Relaxed structures from a DFT study of these cases:
- Hf(NO3)4 adsorbed on a full inhibitor layer of acetic acid (bound by AcOH + OH* → C2H3O2* + H2O; 3.4 per nm²) on amorphous SiO2 with 4.1 OH per nm²
- the reaction O-H* + Hf(NO3)4 → O-Hf(NO3)3* + HNO3 at a full inhibitor layer of acetic acid (bound by AcOH + OH* → C2H3O2* + H2O; 3.4 per nm²) on amorphous SiO2 with 4.1 OH per nm²
- the reaction [C2H3O2]* + Hf(NO3)4 → NO3* + [C2H3O2]Hf(NO3)3 at a full inhibitor layer of acetic acid (bound by AcOH + OH* → C2H3O2* + H2O; 3.4 per nm²) on amorphous SiO2 with 4.1 OH per nm²
- Hf(NO3)4 adsorbed on a full inhibitor layer of acetic acid (bound by AcOH + OH* → C2H3O2* + H2O; 3.4 per nm²), less one molecule per cell, on amorphous SiO2 with 4.1 OH per nm²
- the reaction O-H* + Hf(NO3)4 → O-Hf(NO3)3* + HNO3 at a full inhibitor layer of acetic acid (bound by AcOH + OH* → C2H3O2* + H2O; 3.4 per nm²), less one molecule per cell, on amorphous SiO2 with 4.1 OH per nm²
- the reaction [C2H3O2]* + Hf(NO3)4 → NO3* + [C2H3O2]Hf(NO3)3 at a full inhibitor layer of acetic acid (bound by AcOH + OH* → C2H3O2* + H2O; 3.4 per nm²), less one molecule per cell, on amorphous SiO2 with 4.1 OH per nm²

They can include metastable forms and reference structures, such as a clean host or a free molecule. Learned potentials proposed many of the starting structures, and made any amorphous part.

A slab (C8H20O64Si29), relaxed in r2SCAN+rVV10 with the first 34 atoms held:
121
Lattice="12.0481 0 0 -0.1842 12.0409 0 0 0 27.5" pbc="T T F"
H 6.495 8.504 6
H 1.397 2.37 6.221
H 5.891 4.253 6.189
H 11.44 11.547 6.235
O 0.269 11.591 6.618
O 0.771 2.226 6.933
O 8.161 3.645 7.092
H 10.633 4.226 7.212
Si 6.606 3.958 7.436
Si 6.571 8.685 7.449
Si 0.771 0.764 7.654
O 7.192 10.182 7.743
H 2.94 4.14 7.884
Si 9.444 3.98 8.027
O 5.941 2.668 8.148
O 7.549 7.546 8.092
O 5.076 8.57 8.086
O 2.237 0.405 8.21
O 6.488 5.182 8.481
O 9.145 0.083 8.704
O 11.695 0.874 8.784
O 9.067 5.368 8.81
O 3.884 10.753 8.875
O 9.703 2.679 8.951
Si 7.654 6.183 8.968
Si 7.948 10.878 9
Si 3.326 0.06 9.347
Si 10.2 1.178 9.301
Si 4.285 9.267 9.312
O 8.806 9.659 9.647
O 2.968 8.441 9.835
O 6.863 11.426 10.101
O 5.329 9.28 10.562
O 2.308 11.819 10.685
Si 3.002 4.296 9.327
O 3.001 5.892 9.467
O 4.47 1.166 9.661
Si 5.353 2.523 9.657
O 4.371 3.75 9.987
O 1.793 3.574 10.132
O 7.318 6.461 10.518
Si 2.843 7.023 10.579
O 6.537 2.661 10.764
O 10.339 1.101 10.906
Si 9.197 9.493 11.219
O 1.405 6.78 11.292
O 10.68 10.023 11.5
O 11.741 3.278 11.569
O 4.13 7.035 11.584
Si 1.312 3.308 11.661
O 9.013 7.98 11.741
Si 7.097 11.497 11.713
O 9.047 3.183 11.758
Si 10.457 2.367 11.925
Si 4.974 8.4 11.923
Si 7.597 2.477 11.969
Si 7.68 7.086 11.954
Si 2.007 0.286 12.136
O 7.899 0.896 12.055
O 8.182 10.385 12.091
O 1.97 1.919 12.214
O 0.322 11.813 12.353
O 6.409 7.941 12.517
O 1.752 4.569 12.61
O 5.86 11.293 12.74
Si 1.215 6.104 12.766
Si 11.411 10.616 12.812
O 4 9.249 12.889
O 8.012 5.926 13.018
O 2.745 11.604 13.257
O 10.732 1.825 13.413
O 11.75 6.063 13.381
O 0.206 9.357 13.376
O 7.052 2.881 13.45
O 1.951 7.229 13.693
O 10.376 11.269 13.89
Si 3.362 10.277 13.969
H 4.975 5.591 14.153
Si 1.141 8.48 14.363
Si 5.89 11.392 14.386
Si 10.235 0.716 14.478
Si 8.555 5.661 14.509
O 9.212 4.184 14.585
O 8.669 1.049 14.739
O 6.105 0.898 14.816
Si 7.329 1.94 14.756
Si 11.302 6.478 14.896
O 9.712 6.742 14.917
O 2.269 9.503 14.895
O 7.201 10.526 14.868
O 4.534 10.755 14.954
C 4.937 5.949 15.188
H 4.101 6.634 15.302
H 9.761 3.99 15.356
O 0.096 7.774 15.407
O 1.653 5.015 15.531
O 7.285 5.734 15.531
C 6.227 6.626 15.502
H 9.086 9.099 15.54
O 6.392 7.791 15.719
H 4.801 5.065 15.812
O 10.995 0.856 15.9
O 11.513 5.213 15.964
O 7.183 2.815 16.146
C 0.688 4.64 16.149
C 7.608 10.529 16.169
C 8.831 9.705 16.402
H 10.51 1.438 16.506
H 0.472 2.597 16.585
H 9.659 10.379 16.639
O 7.033 11.175 17.007
O 9.228 2.817 17.089
C 0.669 3.523 17.134
C 8.034 3.039 17.153
H 8.659 9.071 17.271
H 1.647 3.435 17.601
H 11.928 3.649 17.872
H 6.886 4.564 18.054
C 7.349 3.619 18.343
H 6.55 2.947 18.66
H 8.06 3.775 19.15

A slab (C8H20O64Si29), relaxed in r2SCAN+rVV10 with the first 34 atoms held:
121
Lattice="12.0481 0 0 -0.1842 12.0409 0 0 0 27.5" pbc="T T F"
H 6.495 8.504 6
H 1.397 2.37 6.221
H 5.891 4.253 6.189
H 11.44 11.547 6.235
O 0.269 11.591 6.618
O 0.771 2.226 6.933
O 8.161 3.645 7.092
H 10.633 4.226 7.212
Si 6.606 3.958 7.436
Si 6.571 8.685 7.449
Si 0.771 0.764 7.654
O 7.192 10.182 7.743
H 2.94 4.14 7.884
Si 9.444 3.98 8.027
O 5.941 2.668 8.148
O 7.549 7.546 8.092
O 5.076 8.57 8.086
O 2.237 0.405 8.21
O 6.488 5.182 8.481
O 9.145 0.083 8.704
O 11.695 0.874 8.784
O 9.067 5.368 8.81
O 3.884 10.753 8.875
O 9.703 2.679 8.951
Si 7.654 6.183 8.968
Si 7.948 10.878 9
Si 3.326 0.06 9.347
Si 10.2 1.178 9.301
Si 4.285 9.267 9.312
O 8.806 9.659 9.647
O 2.968 8.441 9.835
O 6.863 11.426 10.101
O 5.329 9.28 10.562
O 2.308 11.819 10.685
Si 2.998 4.298 9.327
O 2.999 5.892 9.473
O 4.471 1.164 9.663
Si 5.35 2.523 9.655
O 4.367 3.748 9.987
O 1.788 3.575 10.129
O 7.314 6.46 10.522
Si 2.842 7.024 10.584
O 6.537 2.663 10.761
O 10.339 1.101 10.905
Si 9.202 9.484 11.217
O 1.411 6.784 11.306
O 10.688 10.011 11.488
O 11.742 3.279 11.572
O 4.133 7.04 11.586
Si 1.313 3.312 11.66
O 9.008 7.974 11.744
Si 7.107 11.49 11.711
O 9.048 3.181 11.758
Si 10.46 2.366 11.926
Si 4.971 8.406 11.92
Si 7.6 2.473 11.96
Si 7.669 7.086 11.962
Si 2.006 0.293 12.133
O 7.897 0.893 12.05
O 8.197 10.385 12.094
O 1.973 1.923 12.209
O 0.323 11.818 12.348
O 6.408 7.961 12.523
O 1.762 4.569 12.606
Si 1.227 6.101 12.782
Si 11.422 10.608 12.797
O 5.884 11.267 12.753
O 3.999 9.257 12.89
O 7.972 5.935 13.045
O 0.233 9.356 13.348
O 2.751 11.619 13.255
O 10.734 1.814 13.409
O 7.051 2.867 13.443
O 11.761 6.066 13.391
O 1.968 7.227 13.706
O 10.38 11.25 13.878
Si 3.355 10.288 13.965
H 5.619 4.781 14.077
H 5.176 6.467 14.263
Si 1.153 8.484 14.356
Si 5.892 11.382 14.393
Si 10.249 0.7 14.471
Si 8.559 5.701 14.529
O 9.215 4.227 14.569
O 8.679 1.033 14.728
Si 7.338 1.924 14.744
O 6.109 0.887 14.813
C 5.223 5.51 14.786
Si 11.301 6.501 14.898
O 9.718 6.796 14.878
O 2.269 9.516 14.894
O 7.152 10.482 14.952
O 4.53 10.753 14.958
H 4.226 5.225 15.113
H 9.518 3.883 15.428
O 0.099 7.803 15.397
O 1.616 4.977 15.482
O 7.439 5.931 15.692
H 9.445 9.57 15.715
O 11.021 0.811 15.885
O 11.515 5.297 16.022
C 6.124 5.646 15.969
O 7.22 2.812 16.126
C 0.688 4.731 16.213
C 7.646 10.577 16.224
H 8.217 8.548 16.434
H 10.586 1.409 16.506
C 8.678 9.537 16.49
O 9.288 2.9 16.988
O 7.265 11.419 16.997
O 5.784 5.568 17.114
C 8.081 2.898 17.157
H 11.996 3.058 17.284
C 0.721 3.819 17.389
H 1.701 3.36 17.474
H 9.116 9.689 17.472
H 0.486 4.387 18.291
H 6.761 3.921 18.427
C 7.399 3.034 18.466
H 6.75 2.17 18.617
H 8.129 3.116 19.266

A slab (C8H20HfN4O76Si29), relaxed in r2SCAN+rVV10 with the first 34 atoms held:
138
Lattice="12.0481 0 0 -0.1842 12.0409 0 0 0 30" pbc="T T F"
H 6.495 8.504 6
H 1.397 2.37 6.221
H 5.891 4.253 6.189
H 11.44 11.547 6.235
O 0.269 11.591 6.618
O 0.771 2.226 6.933
O 8.161 3.645 7.092
H 10.633 4.226 7.212
Si 6.606 3.958 7.436
Si 6.571 8.685 7.449
Si 0.771 0.764 7.654
O 7.192 10.182 7.744
H 2.94 4.14 7.884
Si 9.444 3.98 8.027
O 5.941 2.668 8.148
O 7.549 7.546 8.092
O 5.076 8.57 8.086
O 2.237 0.405 8.21
O 6.488 5.182 8.481
O 9.145 0.083 8.704
O 11.695 0.874 8.784
O 9.067 5.368 8.81
O 3.884 10.753 8.875
O 9.703 2.679 8.951
Si 7.654 6.183 8.968
Si 7.948 10.878 9.001
Si 3.326 0.06 9.346
Si 10.2 1.178 9.301
Si 4.285 9.267 9.312
O 8.806 9.659 9.647
O 2.968 8.441 9.835
O 6.863 11.426 10.101
O 5.329 9.28 10.562
O 2.308 11.819 10.685
Si 3.01 4.302 9.329
O 3.023 5.898 9.455
O 4.473 1.162 9.661
Si 5.356 2.517 9.656
O 4.376 3.744 9.992
O 1.796 3.605 10.147
O 7.313 6.466 10.515
Si 2.851 7.018 10.577
O 6.554 2.637 10.752
O 10.345 1.106 10.912
Si 9.196 9.492 11.221
O 1.417 6.752 11.291
O 10.663 10.065 11.509
O 11.757 3.266 11.595
O 4.144 7.03 11.575
Si 1.329 3.317 11.676
O 9.025 7.973 11.733
Si 7.1 11.491 11.712
O 9.058 3.175 11.775
Si 10.47 2.363 11.944
Si 4.989 8.39 11.916
Si 7.608 2.464 11.963
Si 7.687 7.081 11.951
Si 2.016 0.291 12.134
O 7.913 0.882 12.083
O 8.168 10.367 12.096
O 1.995 1.923 12.201
O 0.319 11.857 12.377
O 6.427 7.951 12.516
O 1.76 4.566 12.646
O 5.859 11.285 12.733
Si 1.214 6.102 12.78
Si 11.399 10.659 12.82
O 4.034 9.22 12.91
O 7.993 5.907 13.005
O 2.793 11.578 13.192
O 7.042 2.882 13.429
O 11.751 6.049 13.393
O 0.215 9.407 13.354
O 10.724 1.842 13.454
O 1.942 7.251 13.682
O 10.349 11.303 13.908
H 5.597 4.917 13.996
Si 3.374 10.271 13.952
H 4.953 6.524 14.298
Si 1.135 8.512 14.342
Si 5.882 11.394 14.372
Si 10.222 0.749 14.523
Si 8.514 5.748 14.524
O 9.128 4.266 14.699
O 6.111 0.895 14.793
Si 7.292 1.984 14.764
C 5.144 5.552 14.759
O 9.69 6.837 14.828
O 8.674 1.137 14.857
O 2.986 2.42 14.928
Si 11.267 6.523 14.884
O 2.277 9.516 14.876
O 7.167 10.495 14.895
O 4.531 10.762 14.954
H 4.201 5.135 15.103
O 1.578 0.773 15.253
O 0.071 7.826 15.357
N 2.15 1.889 15.572
H 9.274 3.993 15.633
O 7.353 6.107 15.611
O 1.637 5.19 15.725
H 9.408 9.618 15.842
C 6.062 5.751 15.92
O 10.939 0.847 15.986
O 7.01 2.904 16.09
O 11.488 5.413 16.09
C 7.503 10.502 16.219
H 8.18 8.502 16.389
C 0.716 5.163 16.504
C 8.57 9.511 16.535
O 0.149 10.511 16.546
O 1.71 2.348 16.707
O 6.97 11.243 17.003
H 9.888 0.85 17.107
O 5.749 5.678 17.074
Hf 0.528 0.581 17.173
C 7.679 3.167 17.23
O 8.855 3.475 17.218
H 8.883 9.629 17.569
N 11.725 10.119 17.68
O 2.312 11.779 17.666
O 9.352 0.858 17.993
C 0.801 4.92 17.97
O 11.484 8.994 17.959
H 1.791 4.566 18.238
H 5.913 3.605 18.29
H 0.031 4.219 18.288
C 6.831 3.037 18.439
O 11.278 1.825 18.494
H 0.594 5.867 18.474
O 11.544 11.111 18.501
H 6.563 1.982 18.552
N 2.619 0.358 18.802
N 10.087 1.578 18.833
O 1.581 1.061 19.089
H 7.363 3.385 19.318
O 3.583 0.278 19.489
O 9.6 1.937 19.848

A slab (C8H19HfN3O73Si29), relaxed in r2SCAN+rVV10 with the first 34 atoms held:
133
Lattice="12.0481 0 0 -0.1842 12.0409 0 0 0 30" pbc="T T F"
H 6.495 8.504 6
H 1.397 2.37 6.221
H 5.891 4.253 6.189
H 11.44 11.547 6.235
O 0.269 11.591 6.618
O 0.771 2.226 6.933
O 8.161 3.645 7.092
H 10.633 4.226 7.212
Si 6.606 3.958 7.436
Si 6.571 8.685 7.449
Si 0.771 0.764 7.654
O 7.192 10.182 7.744
H 2.94 4.14 7.884
Si 9.444 3.98 8.027
O 5.941 2.668 8.148
O 7.549 7.546 8.092
O 5.076 8.57 8.086
O 2.237 0.405 8.21
O 6.488 5.182 8.481
O 9.145 0.083 8.704
O 11.695 0.874 8.784
O 9.067 5.368 8.81
O 3.884 10.753 8.875
O 9.703 2.679 8.951
Si 7.654 6.183 8.968
Si 7.948 10.878 9.001
Si 3.326 0.06 9.346
Si 10.2 1.178 9.301
Si 4.285 9.267 9.312
O 8.806 9.659 9.647
O 2.968 8.441 9.835
O 6.863 11.426 10.101
O 5.329 9.28 10.562
O 2.308 11.819 10.685
Si 3.009 4.303 9.331
O 3.012 5.898 9.476
O 4.471 1.165 9.664
Si 5.358 2.519 9.66
O 4.378 3.749 9.987
O 1.802 3.596 10.153
O 7.306 6.467 10.517
Si 2.848 7.026 10.591
O 6.539 2.645 10.778
O 10.348 1.103 10.905
Si 9.206 9.473 11.21
O 1.419 6.773 11.319
O 10.7 10 11.447
O 11.751 3.282 11.579
O 4.135 7.047 11.595
Si 1.321 3.325 11.68
O 9.011 7.964 11.74
Si 7.118 11.485 11.711
O 9.056 3.178 11.753
Si 10.469 2.369 11.923
Si 4.975 8.412 11.926
Si 7.613 2.463 11.973
Si 7.666 7.082 11.96
Si 2.01 0.301 12.129
O 7.921 0.881 12.063
O 8.205 10.376 12.089
O 1.981 1.931 12.222
O 0.318 11.842 12.343
O 6.412 7.967 12.524
O 1.755 4.57 12.652
Si 1.224 6.108 12.802
Si 11.431 10.605 12.75
O 5.893 11.268 12.752
O 4.004 9.269 12.891
O 7.954 5.915 13.026
O 2.758 11.629 13.245
O 0.283 9.379 13.284
O 10.742 1.807 13.407
O 11.761 6.076 13.413
O 7.099 2.849 13.468
O 1.967 7.231 13.725
O 10.352 11.216 13.818
Si 3.364 10.305 13.966
H 5.597 4.783 14.09
Si 1.158 8.511 14.338
Si 10.269 0.668 14.437
H 5.108 6.445 14.368
Si 5.912 11.374 14.392
Si 8.558 5.705 14.51
O 9.27 4.262 14.566
O 6.163 0.871 14.825
O 8.733 1.018 14.798
Si 7.384 1.914 14.778
C 5.206 5.467 14.845
O 9.68 6.853 14.814
Si 11.261 6.564 14.893
O 2.274 9.534 14.887
O 7.163 10.449 14.937
O 4.542 10.764 14.956
H 4.232 5.136 15.197
O 0.048 7.892 15.352
O 3.303 2.085 15.474
H 9.496 3.896 15.45
O 7.44 5.925 15.676
O 11.145 0.718 15.796
O 1.627 5.216 15.795
H 9.42 9.503 15.837
C 6.15 5.581 15.997
O 2.185 0.303 16.099
N 2.401 1.592 16.055
O 7.265 2.803 16.147
O 11.473 5.474 16.114
C 7.584 10.493 16.237
H 8.132 8.447 16.358
C 0.686 5.178 16.546
C 8.58 9.427 16.532
O 1.506 2.245 16.717
O 9.323 3.123 16.979
O 7.171 11.314 17.015
Hf 0.345 0.44 17.214
C 8.141 2.933 17.174
O 5.861 5.446 17.151
O 0.579 10.36 17.183
H 8.909 9.507 17.563
C 0.716 4.871 18.002
N 11.663 10.03 17.994
H 11.962 4.179 18.257
H 1.689 4.481 18.284
O 11.458 8.918 18.348
O 10.968 11.051 18.364
C 7.484 2.85 18.5
H 6.71 3.619 18.547
H 0.52 5.801 18.543
H 6.992 1.879 18.589
O 11.659 1.759 18.757
O 1.42 0.657 19.18
H 8.215 2.986 19.29
N 0.57 1.52 19.611
O 0.635 2.057 20.666

A slab (C8H20O64Si29), relaxed in r2SCAN+rVV10 with the first 34 atoms held:
121
Lattice="12.0481 0 0 -0.1842 12.0409 0 0 0 27.5" pbc="T T F"
H 6.495 8.504 6
H 1.397 2.37 6.221
H 5.891 4.253 6.189
H 11.44 11.547 6.235
O 0.269 11.591 6.618
O 0.771 2.226 6.933
O 8.161 3.645 7.092
H 10.633 4.226 7.212
Si 6.606 3.958 7.436
Si 6.571 8.685 7.449
Si 0.771 0.764 7.654
O 7.192 10.182 7.743
H 2.94 4.14 7.884
Si 9.444 3.98 8.027
O 5.941 2.668 8.148
O 7.549 7.546 8.092
O 5.076 8.57 8.086
O 2.237 0.405 8.21
O 6.488 5.182 8.481
O 9.145 0.083 8.704
O 11.695 0.874 8.784
O 9.067 5.368 8.81
O 3.884 10.753 8.875
O 9.703 2.679 8.951
Si 7.654 6.183 8.968
Si 7.948 10.878 9
Si 3.326 0.06 9.347
Si 10.2 1.178 9.301
Si 4.285 9.267 9.312
O 8.806 9.659 9.647
O 2.968 8.441 9.835
O 6.863 11.426 10.101
O 5.329 9.28 10.562
O 2.308 11.819 10.685
Si 2.997 4.297 9.327
O 2.992 5.891 9.477
O 4.471 1.165 9.663
Si 5.35 2.524 9.655
O 4.367 3.749 9.987
O 1.789 3.568 10.125
O 7.312 6.461 10.521
Si 2.841 7.025 10.586
O 6.536 2.662 10.761
O 10.338 1.1 10.905
Si 9.202 9.484 11.217
O 1.41 6.792 11.313
O 10.688 10.009 11.492
O 11.74 3.28 11.566
O 4.134 7.04 11.585
Si 1.311 3.311 11.657
O 9.006 7.973 11.743
Si 7.107 11.489 11.711
O 9.047 3.181 11.755
Si 10.459 2.368 11.923
Si 4.97 8.406 11.92
Si 7.599 2.473 11.96
Si 7.667 7.086 11.961
Si 2.006 0.291 12.133
O 7.895 0.892 12.054
O 8.198 10.385 12.094
O 1.969 1.921 12.21
O 0.324 11.813 12.35
O 6.407 7.962 12.523
O 1.762 4.57 12.598
Si 1.226 6.1 12.784
Si 11.422 10.605 12.802
O 5.884 11.262 12.753
O 3.996 9.256 12.889
O 7.967 5.935 13.045
O 2.752 11.618 13.255
O 10.735 1.817 13.405
O 7.053 2.867 13.444
O 11.76 6.064 13.393
O 0.232 9.351 13.352
O 1.968 7.218 13.717
O 10.382 11.251 13.884
Si 3.355 10.287 13.965
H 5.6 4.791 14.088
H 5.18 6.48 14.292
Si 1.154 8.48 14.36
Si 5.894 11.379 14.392
Si 10.258 0.705 14.473
Si 8.556 5.705 14.528
O 9.212 4.231 14.571
O 8.688 1.037 14.737
Si 7.343 1.923 14.743
O 6.116 0.884 14.809
C 5.218 5.518 14.807
Si 11.296 6.503 14.897
O 9.714 6.804 14.869
O 2.269 9.514 14.895
O 7.154 10.48 14.954
O 4.531 10.751 14.957
H 4.221 5.24 15.138
H 9.499 3.886 15.436
O 0.098 7.8 15.401
O 1.578 4.9 15.472
O 7.44 5.938 15.695
H 9.447 9.574 15.719
O 11.051 0.82 15.874
O 11.494 5.297 16.023
C 6.132 5.631 15.982
O 7.221 2.808 16.126
C 0.641 4.678 16.198
C 7.646 10.578 16.226
H 8.223 8.551 16.44
H 10.666 1.456 16.49
C 8.681 9.541 16.494
O 9.284 2.922 16.994
O 7.261 11.419 16.998
O 5.808 5.519 17.13
H 1.298 2.903 17.156
C 8.077 2.879 17.161
C 0.654 3.754 17.369
H 9.119 9.696 17.476
H 11.698 3.439 17.641
H 1.085 4.298 18.214
C 7.391 2.938 18.474
H 6.726 3.806 18.471
H 6.769 2.048 18.584
H 8.116 3.007 19.279

A slab (C8H20HfN4O76Si29), relaxed in r2SCAN+rVV10 with the first 34 atoms held:
138
Lattice="12.0481 0 0 -0.1842 12.0409 0 0 0 30" pbc="T T F"
H 6.495 8.504 6
H 1.397 2.37 6.221
H 5.891 4.253 6.189
H 11.44 11.547 6.235
O 0.269 11.591 6.618
O 0.771 2.226 6.933
O 8.161 3.645 7.092
H 10.633 4.226 7.212
Si 6.606 3.958 7.436
Si 6.571 8.685 7.449
Si 0.771 0.764 7.654
O 7.192 10.182 7.744
H 2.94 4.14 7.884
Si 9.444 3.98 8.027
O 5.941 2.668 8.148
O 7.549 7.546 8.092
O 5.076 8.57 8.086
O 2.237 0.405 8.21
O 6.488 5.182 8.481
O 9.145 0.083 8.704
O 11.695 0.874 8.784
O 9.067 5.368 8.81
O 3.884 10.753 8.875
O 9.703 2.679 8.951
Si 7.654 6.183 8.968
Si 7.948 10.878 9.001
Si 3.326 0.06 9.346
Si 10.2 1.178 9.301
Si 4.285 9.267 9.312
O 8.806 9.659 9.647
O 2.968 8.441 9.835
O 6.863 11.426 10.101
O 5.329 9.28 10.562
O 2.308 11.819 10.685
Si 2.989 4.302 9.328
O 2.98 5.896 9.467
O 4.472 1.167 9.667
Si 5.35 2.53 9.663
O 4.36 3.752 9.983
O 1.78 3.584 10.139
O 7.321 6.449 10.526
Si 2.841 7.024 10.587
O 6.514 2.687 10.802
O 10.317 1.086 10.909
Si 9.239 9.495 11.206
O 1.415 6.782 11.321
O 10.732 10.008 11.462
O 11.73 3.251 11.577
O 4.146 7.026 11.569
Si 1.301 3.312 11.666
O 9.012 7.988 11.729
Si 7.116 11.467 11.708
O 9.039 3.171 11.785
Si 10.447 2.345 11.934
Si 7.658 7.123 11.945
Si 4.955 8.406 11.914
Si 7.582 2.478 12.001
Si 2.036 0.294 12.144
O 7.831 0.891 12.079
O 8.265 10.425 12.083
O 1.976 1.927 12.215
O 0.368 11.791 12.389
O 6.408 8.007 12.497
O 1.722 4.566 12.63
O 5.91 11.135 12.736
Si 1.209 6.112 12.801
O 3.935 9.247 12.837
Si 11.45 10.577 12.798
O 7.945 6.015 13.093
O 0.215 9.298 13.344
O 2.824 11.659 13.256
O 10.697 1.81 13.429
O 11.733 6.097 13.391
O 7.122 2.864 13.526
O 1.966 7.214 13.732
Si 3.354 10.278 13.944
O 10.402 11.229 13.865
H 4.716 3.514 14.161
Si 1.158 8.474 14.386
Si 5.921 11.254 14.371
Si 10.245 0.661 14.476
H 3 3.421 14.569
Si 8.333 6.177 14.645
O 6.1 0.775 14.729
O 8.664 0.932 14.735
Si 7.321 1.815 14.764
O 9.713 6.983 14.813
Si 11.267 6.552 14.895
O 2.233 9.569 14.862
O 7.231 10.419 14.943
O 4.566 10.628 14.943
C 4.011 3.299 14.962
O 7.042 7.159 15.2
H 4.123 2.282 15.331
O 0.102 7.807 15.429
O 8.441 4.845 15.49
O 1.442 4.987 15.533
H 7.719 4.26 15.762
O 10.986 0.794 15.902
O 4.609 5.455 15.862
H 9.214 9.193 15.852
O 11.331 5.304 15.976
C 4.156 4.273 16.066
O 7.166 2.632 16.181
C 0.464 4.67 16.174
C 7.629 10.606 16.236
N 6.903 7.348 16.532
H 9.703 10.739 16.549
H 10.444 1.257 16.563
C 8.933 9.963 16.565
H -0.034 2.703 16.655
O 3 7.5 16.815
O 5.769 7.67 16.873
O 6.969 11.265 17
C 0.391 3.57 17.165
O 7.86 7.209 17.24
O 3.821 3.996 17.258
O 8.955 2.092 17.445
C 7.768 2.246 17.387
H 1.391 3.312 17.501
H 8.896 9.576 17.581
N 2.887 8.316 17.813
O 2.176 9.268 17.812
Hf 4.279 6.067 17.91
H 11.788 3.829 17.997
O 6.239 5.033 18.052
H 5.877 2.604 18.319
H 6.557 0.978 18.486
C 6.792 2.046 18.484
O 2.171 5.686 18.525
O 3.629 7.975 18.811
N 6.626 5.665 19.123
H 7.255 2.299 19.435
O 5.809 6.593 19.449
N 2.49 5.017 19.58
O 7.625 5.4 19.71
O 3.763 4.985 19.769
O 1.697 4.491 20.293

A slab (C6H17NO65Si29), relaxed in r2SCAN+rVV10 with the first 34 atoms held:
118
Lattice="12.0481 0 0 -0.1842 12.0409 0 0 0 30" pbc="T T F"
H 6.495 8.504 6
H 1.397 2.37 6.221
H 5.891 4.253 6.189
H 11.44 11.547 6.235
O 0.269 11.591 6.618
O 0.771 2.226 6.933
O 8.161 3.645 7.092
H 10.633 4.226 7.212
Si 6.606 3.958 7.436
Si 6.571 8.685 7.449
Si 0.771 0.764 7.654
O 7.192 10.182 7.744
H 2.94 4.14 7.884
Si 9.444 3.98 8.027
O 5.941 2.668 8.148
O 7.549 7.546 8.092
O 5.076 8.57 8.086
O 2.237 0.405 8.21
O 6.488 5.182 8.481
O 9.145 0.083 8.704
O 11.695 0.874 8.784
O 9.067 5.368 8.81
O 3.884 10.753 8.875
O 9.703 2.679 8.951
Si 7.654 6.183 8.968
Si 7.948 10.878 9.001
Si 3.326 0.06 9.346
Si 10.2 1.178 9.301
Si 4.285 9.267 9.312
O 8.806 9.659 9.647
O 2.968 8.441 9.835
O 6.863 11.426 10.101
O 5.329 9.28 10.562
O 2.308 11.819 10.685
Si 2.998 4.299 9.327
O 2.997 5.893 9.471
O 4.471 1.165 9.662
Si 5.351 2.525 9.657
O 4.367 3.749 9.985
O 1.788 3.576 10.129
O 7.312 6.462 10.518
Si 2.844 7.025 10.584
O 6.537 2.67 10.761
O 10.336 1.1 10.906
Si 9.208 9.49 11.215
O 1.409 6.783 11.303
O 10.697 10.009 11.486
O 11.739 3.278 11.568
O 4.134 7.04 11.583
Si 1.311 3.313 11.659
O 9.011 7.979 11.738
Si 7.11 11.496 11.712
O 9.048 3.186 11.763
Si 10.457 2.367 11.924
Si 4.975 8.401 11.925
Si 7.594 2.485 11.967
Si 7.673 7.091 11.951
Si 2.008 0.291 12.134
O 7.89 0.902 12.051
O 8.207 10.396 12.091
O 1.967 1.921 12.207
O 0.327 11.811 12.356
O 6.415 7.955 12.521
O 1.751 4.57 12.609
Si 1.227 6.105 12.78
Si 11.418 10.607 12.802
O 5.892 11.264 12.759
O 4.003 9.26 12.887
O 8.019 5.925 13.01
O 2.758 11.619 13.253
O 10.729 1.824 13.413
O 11.76 6.07 13.397
O 0.214 9.354 13.373
O 7.056 2.888 13.45
O 1.962 7.235 13.7
O 10.364 11.256 13.866
Si 3.362 10.287 13.964
Si 1.155 8.485 14.365
Si 5.891 11.398 14.396
Si 10.234 0.702 14.464
Si 8.577 5.728 14.497
O 8.666 1.036 14.723
Si 7.331 1.942 14.748
O 9.141 4.232 14.664
O 6.099 0.907 14.799
Si 11.317 6.499 14.909
O 9.728 6.807 14.883
O 2.27 9.522 14.894
O 7.164 10.518 14.974
O 4.535 10.757 14.958
O 7.194 6.099 15.402
O 0.113 7.793 15.418
H 9.534 3.986 15.516
O 1.602 4.994 15.504
O 11.008 0.793 15.88
H 8.723 8.825 15.913
O 11.485 5.254 15.998
O 7.229 2.793 16.158
C 0.649 4.652 16.157
C 7.623 10.642 16.251
H 9.687 10.232 16.352
H 10.571 1.39 16.505
C 8.747 9.706 16.549
H 0.49 2.609 16.612
N 7.278 5.964 16.786
O 7.168 11.45 17.021
O 9.28 2.704 17.068
C 8.074 2.746 17.208
C 0.635 3.547 17.156
O 8.344 5.568 17.217
O 6.287 6.252 17.382
H 1.604 3.496 17.649
H 8.727 9.441 17.604
H 11.873 3.658 17.873
C 7.365 2.761 18.514
H 6.555 3.49 18.495
H 6.916 1.773 18.652
H 8.061 2.969 19.321

A molecule (C2H3HfN3O11), relaxed in r2SCAN+rVV10:
20
C2H3HfN3O11
C 0.092 -2.242 -2.531
C 0.058 -1.266 -1.416
O -0.25 -0.045 -1.617
O 0.33 -1.605 -0.212
H 0.432 -3.213 -2.187
H 0.741 -1.86 -3.319
H -0.91 -2.32 -2.956
Hf -0.016 0.419 0.472
O -0.918 -0.549 2.219
N -2.122 -0.486 1.761
O -3.074 -0.898 2.332
O -2.174 0.083 0.592
O 1.692 0.042 1.793
N 2.556 0.575 0.998
O 3.716 0.643 1.225
O 2.008 1.033 -0.089
O -0.594 2.35 -0.386
N -0.554 2.986 0.737
O -0.794 4.14 0.856
O -0.218 2.214 1.726
